Computed properties of NaH2SI (Pmma)

NaH2SI was derived from RbH2SeI (Pmma; itself a constructed crystal) by replacing Se by S, then replacing Rb by Na.

Our DFT code relaxed the cell in r2SCAN, with our DFT code's soft PAW datasets, plane waves to 500 eV, Gaussian smearing of 0.02 eV. A copy was also relaxed with the hybrid HSE06 (VASP) and PBEsol (our DFT code).

Computing times, on virtual CPUs of a shared AMD EPYC server
Method | k-points | One run
r2SCAN (our DFT code) | 3×5×4 | 22 s on 1 CPU
PBEsol (our DFT code) | 3×5×4 | 19 s on 1 CPU
r2SCAN+SOC (our DFT code) | 3×5×4 | 41 s on 4 CPUs
mBEEF (VASP) | 3×5×4 | not given
DSH (our DFT code) | 2×3×3 | 59 s on 1 CPU
HSE06 (VASP) | 2×4×3 | not given
One run is the wall time to compute the 10-atom cell from scratch, at fixed geometry with those k-points, plus any analysis of its bands, orbitals and charges, which differs between methods. One run of DSH (our DFT code) leaves out the run for its permittivity. Semilocal runs correct the energies, forces and stresses of HSE06 (VASP) for a coarse k-mesh, and a single run's time leaves them out.

The cell's proportions changed by 28% as it relaxed. Spin-orbit coupling is left out of the properties listed below, though the crystal holds I. The formation energy's elemental references include the I2 molecule and the S8 molecule. The HSE06 k-mesh is coarse, which can put its gap about 0.05 eV off.

{"space_group": "Pmma (No. 51)", "abc_angstrom": [8.04, 4.536, 6.663], "angles": [90, 90, 90], "sites": [["H", "4k", 0.25, 0.2145, 0.5377], ["S", "2e", 0.25, 0, 0.6785], ["Na", "2a", 0, 0, 0], ["I", "2f", 0.25, 0.5, 0.1621]]}

At 0 K, r2SCAN finds no imaginary vibration at the zone centre, though the machine-learned potential PET-OMat-S finds almost no stiffness against one strain.

Method | Band gap (eV) | Formation energy (eV/atom) | Volume per atom (Å³) | Mean static permittivity
r2SCAN | 4.43 | −0.732 | 24.30 | 5.1
HSE06 | 4.81 | −0.685 | 25.00 | n/a
PBEsol | 3.76 | −0.665 | 23.43 | 5.9

In r2SCAN the gap is nearly direct; the valence edge is mainly I p. The hybrid DSH in our DFT code disagrees on the band gap, giving 6.45 eV. LDA in the program VASP has no result, as it relaxes the parent to another structure. PBEsol+D3(BJ) in the program GPAW has no result, as it relaxes the parent to another structure.